Relaxed point defects in BiIn3S4 (Cc)

Each is one defect in a periodic cell, named by the atoms that it adds and removes. Nearby atoms may have rearranged, and its site needn't be the most stable one. Unless it was free, the lattice is the bulk crystal's, which may come from another functional.

One interstitial Mg atom (Bi6In18MgS24, charge +2), relaxed in r2SCAN+rVV10:
49
Lattice="4.866 -3.5739 8.4573 -1.8342 7.1478 8.5003 -8.5344 -3.5739 8.5433" pbc="T T T"
Bi -0.864 -0.742 4.048
S -1.901 -1.856 6.147
In 2.632 -2.746 6.539
S 1.181 -0.661 6.802
In -4.222 0.783 6.8
In -0.722 2.815 7.014
Bi -1.876 0.357 8.434
In 2.121 0.088 8.915
S -3.513 -2.017 9.175
S 0.315 4.235 9.58
S 0.27 -2.878 9.81
S -6.465 0.518 9.795
In -5.112 2.688 9.869
S 3.625 -1.461 10.308
S -2.819 1.742 10.489
S 0.375 0.666 10.628
In -1.887 4.126 10.817
In -1.945 -2.993 11.036
In -4.851 -0.882 11.019
S -6.462 -2.884 11.22
Mg 1.317 -1.398 11.44
Bi -2.647 -0.788 12.87
S -4.59 -5.237 13.236
S -4.462 2.064 13.272
In -5.854 -3.017 13.667
S 1.934 -1.158 13.691
S -0.64 -4.339 13.765
S -0.512 2.673 13.772
S -7.277 -0.755 13.9
In -5.883 4.157 13.901
S -3.794 -2.135 14.796
In 0.775 0.808 14.926
In -2.828 -4.566 15.036
S 3.167 1.733 15.033
In -2.773 2.904 15.049
In -5.696 0.8 15.105
S -7.207 2.833 15.579
S -0.907 -0.835 15.832
Bi -3.751 -6.715 16.953
Bi -3.465 0.783 16.971
S 1.136 1.356 17.55
S -5.011 -1.573 17.831
In -6.822 2.963 18.09
S -4.739 1.844 18.986
In -0.2 2.518 19.365
In -6.776 -0.814 19.603
In -3.631 -2.95 19.757
S -1.666 0.559 19.853
Bi -4.535 -0.703 21.407

One interstitial Mg atom (Bi6In18MgS24), loosely relaxed in r2SCAN+rVV10:
49
Lattice="4.866 -3.5739 8.4573 -1.8342 7.1478 8.5003 -8.5344 -3.5739 8.5433" pbc="T T T"
Bi -0.984 -0.471 4.068
S -2.592 1.853 5.102
S -1.993 -1.799 6.127
S 1.049 -0.588 6.335
In 2.577 -2.581 6.623
In -4.07 0.648 6.771
In -0.792 2.797 6.846
Bi -1.778 0.53 8.574
In 1.408 0.121 8.79
S -3.513 -2.066 9.117
S 0.312 4.18 9.611
S -6.432 0.646 9.662
In -5.003 2.83 9.687
S 0.249 -2.798 9.772
S 3.831 -1.597 10.515
S -2.804 1.854 10.569
In -4.866 -0.843 10.894
In -1.889 4.315 10.946
In -1.957 -2.979 10.999
S -6.41 -2.895 11.124
In 1.725 2.702 11.082
Mg 1.492 -1.38 11.324
S 0.303 0.675 11.797
Bi -2.664 -0.69 12.796
S -4.479 -5.204 13.307
S -4.459 2.055 13.376
In -5.781 -2.968 13.558
S -0.671 -4.377 13.81
S -7.301 -0.712 13.802
In -5.904 4.13 13.861
S -0.706 2.939 13.989
In 0.688 0.804 14.287
S -3.796 -2.026 14.763
S 2.995 1.598 14.868
In -2.829 -4.434 15.144
In -5.802 0.804 15.097
In -2.892 3.002 15.333
S -0.666 -0.835 15.582
S -7.302 2.828 15.572
Bi -3.788 -6.553 17.036
Bi -3.62 0.584 16.961
S 1.127 1.433 17.543
S -5.248 -1.726 17.766
In -6.782 2.891 18.063
S -4.71 1.784 19.004
In -0.253 2.528 19.347
In -3.67 -2.888 19.576
S -1.668 0.505 19.798
Bi -4.531 -0.694 21.365

One interstitial Mg atom (Bi6In18MgS24, charge +1, atomic moments summing to 0.6 μB), relaxed in r2SCAN+rVV10:
49
Lattice="4.866 -3.5739 8.4573 -1.8342 7.1478 8.5003 -8.5344 -3.5739 8.5433" pbc="T T T"
Bi -0.868 -0.581 4.293
S -1.793 -1.92 6.338
In 2.754 -2.772 6.625
In -0.91 2.703 6.62
In -4.005 0.96 6.757
S 1.376 -0.668 6.889
Bi -1.768 0.52 8.492
S -3.746 -2.07 9.051
S 0.369 -2.789 9.364
In 1.735 -0.595 9.516
S 0.204 4.258 9.543
S -6.472 0.822 9.647
In -5.085 3.069 9.728
S 3.836 -1.736 10.515
S -2.826 1.958 10.459
In -1.81 -2.429 10.756
In -5.027 -0.861 10.866
In 1.708 -4.229 10.962
In -1.883 4.372 10.972
S 0.343 0.693 11.256
S -6.36 -2.955 11.368
Mg -1.966 -4.875 12.277
Bi -2.757 -0.092 12.497
S 2.12 -1.578 13.31
S -4.538 2.129 13.302
S -4.207 -5.08 13.475
S -7.325 -0.778 13.744
In -5.727 -2.936 13.844
In 0.813 0.62 13.811
S -0.532 2.876 13.767
In -5.817 4.233 14.079
S -0.645 -4.377 14.292
S -3.604 -1.826 14.565
S 2.941 1.548 14.827
In -5.891 0.818 15.002
In -2.678 2.738 15.222
S -7.332 2.814 15.541
In -2.842 -4.076 15.613
S -0.599 -0.624 15.551
Bi -3.694 0.289 16.75
Bi -3.59 -6.546 17.05
S -5.382 -2.057 17.645
S 1.14 1.585 17.696
In -6.877 2.899 18.085
S -4.871 1.555 18.728
In -6.77 -0.771 19.406
In -3.746 -2.958 19.523
S -1.659 0.922 20.014
Bi -4.588 -0.834 21.318
